Relaxed structures from a DFT study of adsorbed atomic O on the (111) surface of Rh (Fm-3m); unreconstructed, with the B step (close-packed, with a triangular microfacet), on the vicinal (332) surface with terraces 12.3 Å wide, one O per 8.0 Å of step

They can include metastable forms, forms that only their symmetry keeps from distorting, and reference structures, such as a clean host or a free molecule. Many lattices were held, and may come from another functional.

A slab (27 Rh atoms), relaxed in PBEsol with the first 13 atoms held:
27
Lattice="2.6686 0 0 0 12.5169 0 0 0 24.5" pbc="T T F"
Rh 1.334 7.965 5.52
Rh 0 10.241 5.922
Rh 1.334 0 6.325
Rh 0 2.276 6.727
Rh 1.334 4.552 7.129
Rh 0 6.827 7.532
Rh 1.334 9.103 7.934
Rh 0 11.379 8.336
Rh 1.334 1.138 8.738
Rh 0 3.414 9.141
Rh 1.334 5.69 9.543
Rh 0 7.965 9.945
Rh 1.334 10.241 10.348
Rh 0 12.509 10.734
Rh 1.334 2.268 11.146
Rh 0 4.526 11.551
Rh 1.334 6.786 11.958
Rh 0 9.082 12.344
Rh 1.334 11.362 12.751
Rh 0 1.111 13.125
Rh 1.334 3.404 13.539
Rh 0 5.72 14.011
Rh 1.334 7.974 14.329
Rh 0 10.232 14.715
Rh 1.334 0.004 15.109
Rh 0 2.246 15.501
Rh 1.334 4.46 15.861

A slab (1 O and 81 Rh atoms), relaxed in PBEsol with the first 39 atoms held:
82
Lattice="8.0059 0 0 0 12.5169 0 0 0 24.5" pbc="T T F"
Rh 1.334 7.965 5.52
Rh 4.003 7.965 5.52
Rh 6.672 7.965 5.52
Rh 0 10.241 5.922
Rh 2.669 10.241 5.922
Rh 5.337 10.241 5.922
Rh 1.334 0 6.325
Rh 4.003 0 6.325
Rh 6.672 0 6.325
Rh 0 2.276 6.727
Rh 2.669 2.276 6.727
Rh 5.337 2.276 6.727
Rh 1.334 4.552 7.129
Rh 4.003 4.552 7.129
Rh 6.672 4.552 7.129
Rh 0 6.827 7.532
Rh 2.669 6.827 7.532
Rh 5.337 6.827 7.532
Rh 1.334 9.103 7.934
Rh 4.003 9.103 7.934
Rh 6.672 9.103 7.934
Rh 0 11.379 8.336
Rh 2.669 11.379 8.336
Rh 5.337 11.379 8.336
Rh 1.334 1.138 8.738
Rh 4.003 1.138 8.738
Rh 6.672 1.138 8.738
Rh 0 3.414 9.141
Rh 2.669 3.414 9.141
Rh 5.337 3.414 9.141
Rh 1.334 5.69 9.543
Rh 4.003 5.69 9.543
Rh 6.672 5.69 9.543
Rh 0 7.965 9.945
Rh 2.669 7.965 9.945
Rh 5.337 7.965 9.945
Rh 1.334 10.241 10.348
Rh 4.003 10.241 10.348
Rh 6.672 10.241 10.348
Rh 2.674 12.514 10.735
Rh 5.337 12.515 10.727
Rh 8.001 12.514 10.735
Rh 1.334 2.271 11.143
Rh 4.005 2.273 11.145
Rh 6.669 2.273 11.145
Rh 2.67 4.526 11.548
Rh 8.005 4.526 11.548
Rh 5.337 4.529 11.55
Rh 1.334 6.79 11.952
Rh 4.004 6.79 11.958
Rh 6.671 6.79 11.958
Rh 5.337 9.086 12.343
Rh 0.005 9.089 12.353
Rh 2.663 9.089 12.353
Rh 1.334 11.369 12.711
Rh 3.996 11.359 12.756
Rh 6.678 11.359 12.756
Rh 0.009 1.106 13.13
Rh 2.66 1.106 13.13
Rh 5.337 1.116 13.111
Rh 1.334 3.401 13.529
Rh 4.001 3.404 13.537
Rh 6.673 3.404 13.537
Rh 2.675 5.71 14.005
Rh 5.337 5.721 14.006
Rh 7.999 5.71 14.005
Rh 1.334 7.929 14.313
Rh 4 7.967 14.327
Rh 6.675 7.967 14.327
Rh 5.337 10.23 14.719
Rh 2.712 10.206 14.782
Rh 7.962 10.206 14.782
Rh 4.037 0.03 15.102
Rh 6.637 0.03 15.102
Rh 1.334 0.018 15.189
Rh 0.004 2.249 15.5
Rh 2.665 2.249 15.5
Rh 5.337 2.262 15.5
Rh 1.334 4.464 15.857
Rh 3.999 4.462 15.86
Rh 6.675 4.462 15.86
O 1.334 10.766 16.075

A slab (1 O and 81 Rh atoms), relaxed in PBEsol with the first 39 atoms held:
82
Lattice="8.0059 0 0 0 12.5169 0 0 0 24.5" pbc="T T F"
Rh 1.334 7.965 5.52
Rh 4.003 7.965 5.52
Rh 6.672 7.965 5.52
Rh 0 10.241 5.922
Rh 2.669 10.241 5.922
Rh 5.337 10.241 5.922
Rh 1.334 0 6.325
Rh 4.003 0 6.325
Rh 6.672 0 6.325
Rh 0 2.276 6.727
Rh 2.669 2.276 6.727
Rh 5.337 2.276 6.727
Rh 1.334 4.552 7.129
Rh 4.003 4.552 7.129
Rh 6.672 4.552 7.129
Rh 0 6.827 7.532
Rh 2.669 6.827 7.532
Rh 5.337 6.827 7.532
Rh 1.334 9.103 7.934
Rh 4.003 9.103 7.934
Rh 6.672 9.103 7.934
Rh 0 11.379 8.336
Rh 2.669 11.379 8.336
Rh 5.337 11.379 8.336
Rh 1.334 1.138 8.738
Rh 4.003 1.138 8.738
Rh 6.672 1.138 8.738
Rh 0 3.414 9.141
Rh 2.669 3.414 9.141
Rh 5.337 3.414 9.141
Rh 1.334 5.69 9.543
Rh 4.003 5.69 9.543
Rh 6.672 5.69 9.543
Rh 0 7.965 9.945
Rh 2.669 7.965 9.945
Rh 5.337 7.965 9.945
Rh 1.334 10.241 10.348
Rh 4.003 10.241 10.348
Rh 6.672 10.241 10.348
Rh 2.671 0 10.742
Rh 5.335 0 10.742
Rh 0 12.512 10.734
Rh 4.003 2.292 11.121
Rh 1.339 2.269 11.152
Rh 6.667 2.269 11.152
Rh 0 4.531 11.552
Rh 2.667 4.529 11.552
Rh 5.339 4.529 11.552
Rh 1.334 6.793 11.956
Rh 4.003 6.784 11.95
Rh 6.672 6.793 11.956
Rh 2.667 9.082 12.34
Rh 5.339 9.082 12.34
Rh 0 9.099 12.362
Rh 1.333 11.366 12.737
Rh 4.003 11.365 12.747
Rh 6.672 11.366 12.737
Rh 0 1.111 13.116
Rh 2.662 1.102 13.138
Rh 5.344 1.102 13.138
Rh 1.335 3.4 13.537
Rh 4.003 3.399 13.529
Rh 6.671 3.4 13.537
Rh 0 5.718 14.005
Rh 2.669 5.721 14.006
Rh 5.337 5.721 14.006
Rh 1.327 7.98 14.323
Rh 4.003 7.955 14.321
Rh 6.679 7.98 14.323
Rh 2.707 10.206 14.703
Rh 5.298 10.206 14.703
Rh 0 10.202 14.798
Rh 4.003 0.002 15.105
Rh 1.359 12.512 15.189
Rh 6.646 12.512 15.189
Rh 2.664 2.244 15.495
Rh 5.341 2.244 15.495
Rh 0 2.294 15.508
Rh 1.345 4.471 15.856
Rh 4.003 4.456 15.859
Rh 6.661 4.471 15.856
O 0 11.55 16.258

A slab (1 O and 81 Rh atoms), relaxed in PBEsol with the first 39 atoms held:
82
Lattice="8.0059 0 0 0 12.5169 0 0 0 24.5" pbc="T T F"
Rh 1.334 7.965 5.52
Rh 4.003 7.965 5.52
Rh 6.672 7.965 5.52
Rh 0 10.241 5.922
Rh 2.669 10.241 5.922
Rh 5.337 10.241 5.922
Rh 1.334 0 6.325
Rh 4.003 0 6.325
Rh 6.672 0 6.325
Rh 0 2.276 6.727
Rh 2.669 2.276 6.727
Rh 5.337 2.276 6.727
Rh 1.334 4.552 7.129
Rh 4.003 4.552 7.129
Rh 6.672 4.552 7.129
Rh 0 6.827 7.532
Rh 2.669 6.827 7.532
Rh 5.337 6.827 7.532
Rh 1.334 9.103 7.934
Rh 4.003 9.103 7.934
Rh 6.672 9.103 7.934
Rh 0 11.379 8.336
Rh 2.669 11.379 8.336
Rh 5.337 11.379 8.336
Rh 1.334 1.138 8.738
Rh 4.003 1.138 8.738
Rh 6.672 1.138 8.738
Rh 0 3.414 9.141
Rh 2.669 3.414 9.141
Rh 5.337 3.414 9.141
Rh 1.334 5.69 9.543
Rh 4.003 5.69 9.543
Rh 6.672 5.69 9.543
Rh 0 7.965 9.945
Rh 2.669 7.965 9.945
Rh 5.337 7.965 9.945
Rh 1.334 10.241 10.348
Rh 4.003 10.241 10.348
Rh 6.672 10.241 10.348
Rh 0 12.512 10.729
Rh 2.669 12.509 10.732
Rh 5.336 12.509 10.732
Rh 1.333 2.272 11.145
Rh 4.003 2.265 11.143
Rh 6.672 2.272 11.145
Rh 0 4.538 11.568
Rh 2.665 4.527 11.551
Rh 5.341 4.527 11.551
Rh 1.339 6.795 11.955
Rh 4.003 6.784 11.959
Rh 6.667 6.795 11.955
Rh 0 9.09 12.326
Rh 2.661 9.074 12.354
Rh 5.345 9.074 12.354
Rh 1.335 11.363 12.742
Rh 4.003 11.361 12.743
Rh 6.67 11.363 12.742
Rh 0 1.108 13.12
Rh 2.668 1.115 13.122
Rh 5.338 1.115 13.122
Rh 1.334 3.405 13.537
Rh 4.003 3.396 13.535
Rh 6.672 3.405 13.537
Rh 2.695 5.693 14.015
Rh 5.311 5.693 14.015
Rh 0 5.698 14.059
Rh 4.003 7.971 14.319
Rh 1.361 7.998 14.392
Rh 6.645 7.998 14.392
Rh 2.665 10.234 14.704
Rh 5.341 10.234 14.704
Rh 0 10.288 14.715
Rh 1.345 0.004 15.108
Rh 4.003 0 15.108
Rh 6.661 0.004 15.108
Rh 0 2.231 15.498
Rh 2.666 2.231 15.502
Rh 5.34 2.231 15.502
O 0 7.091 15.517
Rh 1.359 4.406 15.893
Rh 4.003 4.429 15.877
Rh 6.647 4.406 15.893

A slab (1 O and 81 Rh atoms), relaxed in PBEsol with the first 39 atoms held:
82
Lattice="8.0059 0 0 0 12.5169 0 0 0 24.5" pbc="T T F"
Rh 1.334 7.965 5.52
Rh 4.003 7.965 5.52
Rh 6.672 7.965 5.52
Rh 0 10.241 5.922
Rh 2.669 10.241 5.922
Rh 5.337 10.241 5.922
Rh 1.334 0 6.325
Rh 4.003 0 6.325
Rh 6.672 0 6.325
Rh 0 2.276 6.727
Rh 2.669 2.276 6.727
Rh 5.337 2.276 6.727
Rh 1.334 4.552 7.129
Rh 4.003 4.552 7.129
Rh 6.672 4.552 7.129
Rh 0 6.827 7.532
Rh 2.669 6.827 7.532
Rh 5.337 6.827 7.532
Rh 1.334 9.103 7.934
Rh 4.003 9.103 7.934
Rh 6.672 9.103 7.934
Rh 0 11.379 8.336
Rh 2.669 11.379 8.336
Rh 5.337 11.379 8.336
Rh 1.334 1.138 8.738
Rh 4.003 1.138 8.738
Rh 6.672 1.138 8.738
Rh 0 3.414 9.141
Rh 2.669 3.414 9.141
Rh 5.337 3.414 9.141
Rh 1.334 5.69 9.543
Rh 4.003 5.69 9.543
Rh 6.672 5.69 9.543
Rh 0 7.965 9.945
Rh 2.669 7.965 9.945
Rh 5.337 7.965 9.945
Rh 1.334 10.241 10.348
Rh 4.003 10.241 10.348
Rh 6.672 10.241 10.348
Rh 2.67 12.509 10.731
Rh 5.337 12.511 10.733
Rh 8.005 12.509 10.731
Rh 1.334 2.266 11.142
Rh 4.005 2.27 11.148
Rh 6.669 2.27 11.148
Rh 5.337 4.534 11.549
Rh 2.676 4.535 11.554
Rh 7.999 4.535 11.554
Rh 4.007 6.798 11.95
Rh 6.668 6.798 11.95
Rh 1.334 6.791 11.957
Rh 2.67 9.081 12.34
Rh 5.337 9.084 12.344
Rh 8.005 9.081 12.34
Rh 1.334 11.362 12.742
Rh 4.003 11.367 12.748
Rh 6.672 11.367 12.748
Rh 0.006 1.124 13.141
Rh 2.663 1.124 13.141
Rh 5.337 1.115 13.123
Rh 1.334 3.412 13.496
Rh 3.99 3.393 13.55
Rh 6.684 3.393 13.55
Rh 0.009 5.714 14.022
Rh 2.66 5.714 14.022
Rh 5.337 5.716 13.98
Rh 1.334 7.97 14.327
Rh 4.001 7.967 14.326
Rh 6.673 7.967 14.326
Rh 2.674 10.225 14.709
Rh 5.337 10.228 14.711
Rh 8.001 10.225 14.709
Rh 1.334 12.465 15.094
Rh 4.005 12.513 15.111
Rh 6.67 12.513 15.111
Rh 5.337 2.251 15.506
Rh 2.696 2.205 15.577
Rh 7.978 2.205 15.577
Rh 4.035 4.496 15.848
Rh 6.64 4.496 15.848
Rh 1.334 4.478 15.863
O 1.334 2.779 16.899

A slab (1 O and 81 Rh atoms), relaxed in PBEsol with the first 39 atoms held:
82
Lattice="8.0059 0 0 0 12.5169 0 0 0 24.5" pbc="T T F"
Rh 1.334 7.965 5.52
Rh 4.003 7.965 5.52
Rh 6.672 7.965 5.52
Rh 0 10.241 5.922
Rh 2.669 10.241 5.922
Rh 5.337 10.241 5.922
Rh 1.334 0 6.325
Rh 4.003 0 6.325
Rh 6.672 0 6.325
Rh 0 2.276 6.727
Rh 2.669 2.276 6.727
Rh 5.337 2.276 6.727
Rh 1.334 4.552 7.129
Rh 4.003 4.552 7.129
Rh 6.672 4.552 7.129
Rh 0 6.827 7.532
Rh 2.669 6.827 7.532
Rh 5.337 6.827 7.532
Rh 1.334 9.103 7.934
Rh 4.003 9.103 7.934
Rh 6.672 9.103 7.934
Rh 0 11.379 8.336
Rh 2.669 11.379 8.336
Rh 5.337 11.379 8.336
Rh 1.334 1.138 8.738
Rh 4.003 1.138 8.738
Rh 6.672 1.138 8.738
Rh 0 3.414 9.141
Rh 2.669 3.414 9.141
Rh 5.337 3.414 9.141
Rh 1.334 5.69 9.543
Rh 4.003 5.69 9.543
Rh 6.672 5.69 9.543
Rh 0 7.965 9.945
Rh 2.669 7.965 9.945
Rh 5.337 7.965 9.945
Rh 1.334 10.241 10.348
Rh 4.003 10.241 10.348
Rh 6.672 10.241 10.348
Rh 0 12.512 10.73
Rh 2.669 12.512 10.73
Rh 5.337 12.511 10.731
Rh 1.334 2.271 11.14
Rh 4.005 2.272 11.146
Rh 6.67 2.272 11.146
Rh 0.004 4.532 11.566
Rh 2.665 4.532 11.566
Rh 5.337 4.53 11.555
Rh 1.334 6.804 11.925
Rh 4.001 6.785 11.97
Rh 6.674 6.785 11.97
Rh 0.003 9.085 12.343
Rh 2.665 9.085 12.343
Rh 5.337 9.091 12.324
Rh 1.334 11.371 12.74
Rh 4 11.369 12.739
Rh 6.674 11.369 12.739
Rh 2.675 1.11 13.126
Rh 5.337 1.119 13.125
Rh 8 1.11 13.126
Rh 1.334 3.364 13.525
Rh 4 3.411 13.543
Rh 6.674 3.411 13.543
Rh 2.689 5.725 14.045
Rh 5.337 5.719 14.036
Rh 7.986 5.725 14.045
Rh 4.039 8.008 14.32
Rh 6.636 8.008 14.32
Rh 1.334 8.042 14.368
Rh 0 10.25 14.71
Rh 2.669 10.25 14.71
Rh 5.337 10.247 14.704
Rh 1.334 0.001 15.108
Rh 4.008 12.505 15.108
Rh 6.667 12.505 15.108
Rh 0.001 2.233 15.505
Rh 2.668 2.233 15.505
Rh 5.337 2.21 15.505
O 1.334 6.362 15.494
Rh 1.334 4.365 15.923
Rh 4.044 4.405 15.894
Rh 6.631 4.405 15.894

A slab (1 O and 81 Rh atoms), relaxed in PBEsol with the first 39 atoms held:
82
Lattice="8.0059 0 0 0 12.5169 0 0 0 24.5" pbc="T T F"
Rh 1.334 7.965 5.52
Rh 4.003 7.965 5.52
Rh 6.672 7.965 5.52
Rh 0 10.241 5.922
Rh 2.669 10.241 5.922
Rh 5.337 10.241 5.922
Rh 1.334 0 6.325
Rh 4.003 0 6.325
Rh 6.672 0 6.325
Rh 0 2.276 6.727
Rh 2.669 2.276 6.727
Rh 5.337 2.276 6.727
Rh 1.334 4.552 7.129
Rh 4.003 4.552 7.129
Rh 6.672 4.552 7.129
Rh 0 6.827 7.532
Rh 2.669 6.827 7.532
Rh 5.337 6.827 7.532
Rh 1.334 9.103 7.934
Rh 4.003 9.103 7.934
Rh 6.672 9.103 7.934
Rh 0 11.379 8.336
Rh 2.669 11.379 8.336
Rh 5.337 11.379 8.336
Rh 1.334 1.138 8.738
Rh 4.003 1.138 8.738
Rh 6.672 1.138 8.738
Rh 0 3.414 9.141
Rh 2.669 3.414 9.141
Rh 5.337 3.414 9.141
Rh 1.334 5.69 9.543
Rh 4.003 5.69 9.543
Rh 6.672 5.69 9.543
Rh 0 7.965 9.945
Rh 2.669 7.965 9.945
Rh 5.337 7.965 9.945
Rh 1.334 10.241 10.348
Rh 4.003 10.241 10.348
Rh 6.672 10.241 10.348
Rh 0 12.504 10.723
Rh 2.667 12.51 10.732
Rh 5.339 12.51 10.732
Rh 1.332 2.265 11.147
Rh 4.003 2.27 11.142
Rh 6.674 2.265 11.147
Rh 0 4.528 11.55
Rh 2.671 4.536 11.556
Rh 5.335 4.536 11.556
Rh 4.003 6.811 11.926
Rh 1.338 6.793 11.963
Rh 6.668 6.793 11.963
Rh 0 9.088 12.348
Rh 2.668 9.085 12.345
Rh 5.338 9.085 12.345
Rh 1.332 11.371 12.747
Rh 4.003 11.36 12.741
Rh 6.674 11.371 12.747
Rh 2.671 1.113 13.121
Rh 5.335 1.113 13.121
Rh 0 1.133 13.156
Rh 1.336 3.409 13.527
Rh 4.003 3.408 13.529
Rh 6.67 3.409 13.527
Rh 0 5.72 13.974
Rh 2.661 5.718 14.017
Rh 5.345 5.718 14.017
Rh 1.335 7.976 14.33
Rh 4.003 7.967 14.326
Rh 6.671 7.976 14.33
Rh 0 10.237 14.713
Rh 2.666 10.234 14.711
Rh 5.34 10.234 14.711
Rh 1.331 0.016 15.108
Rh 6.675 0.016 15.108
Rh 4.003 12.495 15.107
Rh 2.709 2.214 15.489
Rh 5.296 2.214 15.489
Rh 0 2.23 15.59
Rh 4.003 4.455 15.847
Rh 1.37 4.448 15.902
Rh 6.636 4.448 15.902
O 0 3.602 17.05

A slab (1 O and 81 Rh atoms), relaxed in PBEsol with the first 39 atoms held:
82
Lattice="8.0059 0 0 0 12.5169 0 0 0 24.5" pbc="T T F"
Rh 1.334 7.965 5.52
Rh 4.003 7.965 5.52
Rh 6.672 7.965 5.52
Rh 0 10.241 5.922
Rh 2.669 10.241 5.922
Rh 5.337 10.241 5.922
Rh 1.334 0 6.325
Rh 4.003 0 6.325
Rh 6.672 0 6.325
Rh 0 2.276 6.727
Rh 2.669 2.276 6.727
Rh 5.337 2.276 6.727
Rh 1.334 4.552 7.129
Rh 4.003 4.552 7.129
Rh 6.672 4.552 7.129
Rh 0 6.827 7.532
Rh 2.669 6.827 7.532
Rh 5.337 6.827 7.532
Rh 1.334 9.103 7.934
Rh 4.003 9.103 7.934
Rh 6.672 9.103 7.934
Rh 0 11.379 8.336
Rh 2.669 11.379 8.336
Rh 5.337 11.379 8.336
Rh 1.334 1.138 8.738
Rh 4.003 1.138 8.738
Rh 6.672 1.138 8.738
Rh 0 3.414 9.141
Rh 2.669 3.414 9.141
Rh 5.337 3.414 9.141
Rh 1.334 5.69 9.543
Rh 4.003 5.69 9.543
Rh 6.672 5.69 9.543
Rh 0 7.965 9.945
Rh 2.669 7.965 9.945
Rh 5.337 7.965 9.945
Rh 1.334 10.241 10.348
Rh 4.003 10.241 10.348
Rh 6.672 10.241 10.348
Rh 0 12.515 10.731
Rh 2.67 12.514 10.732
Rh 5.336 12.514 10.732
Rh 1.332 2.274 11.144
Rh 4.003 2.27 11.145
Rh 6.673 2.274 11.144
Rh 0 4.538 11.58
Rh 2.668 4.529 11.554
Rh 5.338 4.529 11.554
Rh 1.329 6.788 11.97
Rh 4.003 6.791 11.95
Rh 6.677 6.788 11.97
Rh 0 9.091 12.336
Rh 2.669 9.09 12.332
Rh 5.337 9.09 12.332
Rh 1.333 11.37 12.741
Rh 4.003 11.374 12.736
Rh 6.673 11.37 12.741
Rh 0 1.112 13.125
Rh 2.669 1.114 13.132
Rh 5.337 1.114 13.132
Rh 1.34 3.388 13.541
Rh 4.003 3.395 13.534
Rh 6.666 3.388 13.541
Rh 2.697 5.737 13.993
Rh 5.309 5.737 13.993
Rh 0 5.76 14.07
Rh 1.351 8.021 14.319
Rh 4.003 7.99 14.318
Rh 6.655 8.021 14.319
Rh 0 10.247 14.711
Rh 2.668 10.246 14.706
Rh 5.338 10.246 14.706
Rh 1.338 0.007 15.111
Rh 6.668 0.007 15.111
Rh 4.003 12.472 15.107
Rh 0 2.21 15.499
Rh 2.668 2.235 15.505
Rh 5.337 2.235 15.505
Rh 4.003 4.438 15.852
Rh 1.411 4.457 15.893
Rh 6.595 4.457 15.893
O 0 5.791 16.138

A slab (1 O and 81 Rh atoms), relaxed in PBEsol with the first 39 atoms held:
82
Lattice="8.0059 0 0 0 12.5169 0 0 0 24.5" pbc="T T F"
Rh 1.334 7.965 5.52
Rh 4.003 7.965 5.52
Rh 6.672 7.965 5.52
Rh 0 10.241 5.922
Rh 2.669 10.241 5.922
Rh 5.337 10.241 5.922
Rh 1.334 0 6.325
Rh 4.003 0 6.325
Rh 6.672 0 6.325
Rh 0 2.276 6.727
Rh 2.669 2.276 6.727
Rh 5.337 2.276 6.727
Rh 1.334 4.552 7.129
Rh 4.003 4.552 7.129
Rh 6.672 4.552 7.129
Rh 0 6.827 7.532
Rh 2.669 6.827 7.532
Rh 5.337 6.827 7.532
Rh 1.334 9.103 7.934
Rh 4.003 9.103 7.934
Rh 6.672 9.103 7.934
Rh 0 11.379 8.336
Rh 2.669 11.379 8.336
Rh 5.337 11.379 8.336
Rh 1.334 1.138 8.738
Rh 4.003 1.138 8.738
Rh 6.672 1.138 8.738
Rh 0 3.414 9.141
Rh 2.669 3.414 9.141
Rh 5.337 3.414 9.141
Rh 1.334 5.69 9.543
Rh 4.003 5.69 9.543
Rh 6.672 5.69 9.543
Rh 0 7.965 9.945
Rh 2.669 7.965 9.945
Rh 5.337 7.965 9.945
Rh 1.334 10.241 10.348
Rh 4.003 10.241 10.348
Rh 6.672 10.241 10.348
Rh 0 12.511 10.733
Rh 2.669 12.508 10.737
Rh 5.338 12.511 10.733
Rh 1.332 2.265 11.135
Rh 4.005 2.265 11.135
Rh 6.672 2.271 11.146
Rh 2.669 4.521 11.544
Rh 5.339 4.529 11.556
Rh 8.004 4.529 11.556
Rh 1.328 6.79 11.958
Rh 4.009 6.79 11.958
Rh 6.672 6.788 11.963
Rh 2.669 9.084 12.341
Rh 5.339 9.085 12.342
Rh 8.004 9.085 12.342
Rh 1.334 11.364 12.745
Rh 4.003 11.364 12.745
Rh 6.672 11.363 12.739
Rh 0.001 1.117 13.126
Rh 2.669 1.12 13.124
Rh 5.337 1.117 13.126
Rh 1.338 3.408 13.547
Rh 4 3.408 13.547
Rh 6.672 3.403 13.535
Rh 0.015 5.722 14.028
Rh 2.669 5.723 13.964
Rh 5.322 5.722 14.028
Rh 1.332 7.981 14.323
Rh 4.006 7.981 14.323
Rh 6.672 7.978 14.331
Rh 0 10.238 14.711
Rh 2.669 10.236 14.711
Rh 5.337 10.238 14.711
Rh 1.322 12.513 15.106
Rh 4.015 12.513 15.106
Rh 6.672 12.513 15.1
Rh 0.002 2.241 15.513
Rh 2.669 2.204 15.491
Rh 5.335 2.241 15.513
Rh 1.281 4.474 15.931
Rh 4.057 4.474 15.931
Rh 6.672 4.452 15.862
O 2.669 4.89 17.104

A slab (1 O and 81 Rh atoms), relaxed in PBEsol with the first 39 atoms held:
82
Lattice="8.0059 0 0 0 12.5169 0 0 0 24.5" pbc="T T F"
Rh 1.334 7.965 5.52
Rh 4.003 7.965 5.52
Rh 6.672 7.965 5.52
Rh 0 10.241 5.922
Rh 2.669 10.241 5.922
Rh 5.337 10.241 5.922
Rh 1.334 0 6.325
Rh 4.003 0 6.325
Rh 6.672 0 6.325
Rh 0 2.276 6.727
Rh 2.669 2.276 6.727
Rh 5.337 2.276 6.727
Rh 1.334 4.552 7.129
Rh 4.003 4.552 7.129
Rh 6.672 4.552 7.129
Rh 0 6.827 7.532
Rh 2.669 6.827 7.532
Rh 5.337 6.827 7.532
Rh 1.334 9.103 7.934
Rh 4.003 9.103 7.934
Rh 6.672 9.103 7.934
Rh 0 11.379 8.336
Rh 2.669 11.379 8.336
Rh 5.337 11.379 8.336
Rh 1.334 1.138 8.738
Rh 4.003 1.138 8.738
Rh 6.672 1.138 8.738
Rh 0 3.414 9.141
Rh 2.669 3.414 9.141
Rh 5.337 3.414 9.141
Rh 1.334 5.69 9.543
Rh 4.003 5.69 9.543
Rh 6.672 5.69 9.543
Rh 0 7.965 9.945
Rh 2.669 7.965 9.945
Rh 5.337 7.965 9.945
Rh 1.334 10.241 10.348
Rh 4.003 10.241 10.348
Rh 6.672 10.241 10.348
Rh 2.67 12.504 10.734
Rh 5.337 12.508 10.734
Rh 8.004 12.504 10.734
Rh 1.334 2.248 11.108
Rh 4.003 2.265 11.143
Rh 6.672 2.265 11.143
Rh 0.003 4.519 11.551
Rh 2.666 4.519 11.551
Rh 5.337 4.528 11.552
Rh 1.334 6.789 11.961
Rh 4 6.783 11.967
Rh 6.675 6.783 11.967
Rh 2.67 9.084 12.345
Rh 5.337 9.078 12.345
Rh 8.004 9.084 12.345
Rh 4.002 11.364 12.747
Rh 6.672 11.364 12.747
Rh 1.334 11.368 12.752
Rh 0.003 1.123 13.125
Rh 2.666 1.123 13.125
Rh 5.337 1.112 13.125
Rh 1.334 3.41 13.537
Rh 4.002 3.404 13.536
Rh 6.673 3.404 13.536
Rh 0.018 5.696 14.023
Rh 2.65 5.696 14.023
Rh 5.337 5.725 14.006
Rh 1.334 7.979 14.324
Rh 4.005 7.976 14.329
Rh 6.669 7.976 14.329
Rh 0.003 10.236 14.715
Rh 2.666 10.236 14.715
Rh 5.337 10.239 14.714
Rh 1.334 0.011 15.109
Rh 4.008 0.008 15.11
Rh 6.667 0.008 15.11
Rh 5.337 2.234 15.5
Rh 0.018 2.268 15.495
Rh 2.65 2.268 15.495
Rh 4.058 4.45 15.861
Rh 6.616 4.45 15.861
Rh 1.334 4.52 15.992
O 1.334 5.128 17.596

A slab (1 O and 81 Rh atoms), relaxed in PBEsol with the first 39 atoms held:
82
Lattice="8.0059 0 0 0 12.5169 0 0 0 24.5" pbc="T T F"
Rh 1.334 7.965 5.52
Rh 4.003 7.965 5.52
Rh 6.672 7.965 5.52
Rh 0 10.241 5.922
Rh 2.669 10.241 5.922
Rh 5.337 10.241 5.922
Rh 1.334 0 6.325
Rh 4.003 0 6.325
Rh 6.672 0 6.325
Rh 0 2.276 6.727
Rh 2.669 2.276 6.727
Rh 5.337 2.276 6.727
Rh 1.334 4.552 7.129
Rh 4.003 4.552 7.129
Rh 6.672 4.552 7.129
Rh 0 6.827 7.532
Rh 2.669 6.827 7.532
Rh 5.337 6.827 7.532
Rh 1.334 9.103 7.934
Rh 4.003 9.103 7.934
Rh 6.672 9.103 7.934
Rh 0 11.379 8.336
Rh 2.669 11.379 8.336
Rh 5.337 11.379 8.336
Rh 1.334 1.138 8.738
Rh 4.003 1.138 8.738
Rh 6.672 1.138 8.738
Rh 0 3.414 9.141
Rh 2.669 3.414 9.141
Rh 5.337 3.414 9.141
Rh 1.334 5.69 9.543
Rh 4.003 5.69 9.543
Rh 6.672 5.69 9.543
Rh 0 7.965 9.945
Rh 2.669 7.965 9.945
Rh 5.337 7.965 9.945
Rh 1.334 10.241 10.348
Rh 4.003 10.241 10.348
Rh 6.672 10.241 10.348
Rh 5.337 0.013 10.709
Rh 2.673 12.51 10.738
Rh 8.001 12.51 10.738
Rh 1.334 2.273 11.143
Rh 4.003 2.269 11.145
Rh 6.671 2.269 11.145
Rh 5.337 4.526 11.544
Rh 0.003 4.533 11.55
Rh 2.666 4.533 11.55
Rh 1.334 6.811 11.971
Rh 4.001 6.792 11.953
Rh 6.673 6.792 11.953
Rh 0.001 9.088 12.338
Rh 2.667 9.088 12.338
Rh 5.337 9.088 12.344
Rh 1.334 11.37 12.737
Rh 3.994 11.354 12.759
Rh 6.681 11.354 12.759
Rh 2.67 1.114 13.123
Rh 5.337 1.109 13.12
Rh 8.004 1.114 13.123
Rh 1.334 3.405 13.535
Rh 4.003 3.41 13.537
Rh 6.671 3.41 13.537
Rh 0.002 5.731 13.999
Rh 2.667 5.731 13.999
Rh 5.337 5.706 13.996
Rh 4.04 7.951 14.321
Rh 6.634 7.951 14.321
Rh 1.334 7.941 14.424
Rh 5.337 10.238 14.705
Rh 2.689 10.241 14.795
Rh 7.985 10.241 14.795
Rh 3.994 0.008 15.104
Rh 6.68 0.008 15.104
Rh 1.334 0.062 15.113
Rh 5.337 2.247 15.498
Rh 2.678 2.26 15.501
Rh 7.997 2.26 15.501
Rh 1.334 4.472 15.852
Rh 3.999 4.469 15.855
Rh 6.676 4.469 15.855
O 1.334 9.288 15.877
